Relaxed crystal structures

NiMn2O4 (Cmc21), relaxed in r2SCAN+U:
{"group": "Cmc2_1", "cell": {"a": 2.889, "b": 9.57, "c": 9.715}, "sites": [["Mn", "4a", 0, 0.3872, 0.245], ["Mn", "4a", 0, 0.1279, 0.4301], ["Ni", "4a", 0, 0.1389, 0.0728], ["O", "4a", 0, 0.0439, 0.2572], ["O", "4a", 0, 0.494, 0.9916], ["O", "4a", 0, 0.7838, 0.1081], ["O", "4a", 0, 0.7574, 0.3855]]}

NiMn2O4 (Imma), relaxed in PBE+U:
{"group": "Imma", "cell": {"a": 6.006, "b": 5.988, "c": 8.652}, "sites": [["Mn", "4e", 0, 0.75, 0.1373], ["Mn", "4b", 0, 0, 0.5], ["Ni", "4c", 0.25, 0.25, 0.25], ["O", "8h", 0, 0.4822, 0.2774], ["O", "8i", 0.2828, 0.75, 0.9977]]}
